Relaxed crystal structures

Sc4Fe7Si6 (Im-3m), relaxed in r2SCAN:
{"group": "Im-3m", "cell": {"a": 7.794}, "sites": [["Sc", "8c", 0.25, 0.25, 0.25], ["Fe", "2a", 0, 0, 0], ["Fe", "12d", 0.25, 0, 0.5], ["Si", "12e", 0.3244, 0, 0]]}

GdFe3Si2 (P6/mmm), relaxed in r2SCAN:
{"group": "P6/mmm", "cell": {"a": 5.145, "c": 3.8}, "sites": [["Gd", "1a", 0, 0, 0], ["Fe", "3g", 0.5, 0, 0.5], ["Si", "2c", "1/3", "2/3", 0]]}

CmFe3Si2 (P6/mmm), relaxed in r2SCAN:
{"group": "P6/mmm", "cell": {"a": 5.153, "c": 3.81}, "sites": [["Cm", "1a", 0, 0, 0], ["Fe", "3g", 0.5, 0, 0.5], ["Si", "2c", "1/3", "2/3", 0]]}

GdFe3Si2 (P63/mmc), relaxed in r2SCAN:
{"group": "P6_3/mmc", "cell": {"a": 3.963, "c": 13.371}, "sites": [["Gd", "2b", 0, 0, 0.25], ["Fe", "2a", 0, 0, 0], ["Fe", "4f", "1/3", "2/3", 0.0693], ["Si", "4f", "1/3", "2/3", 0.6057]]}
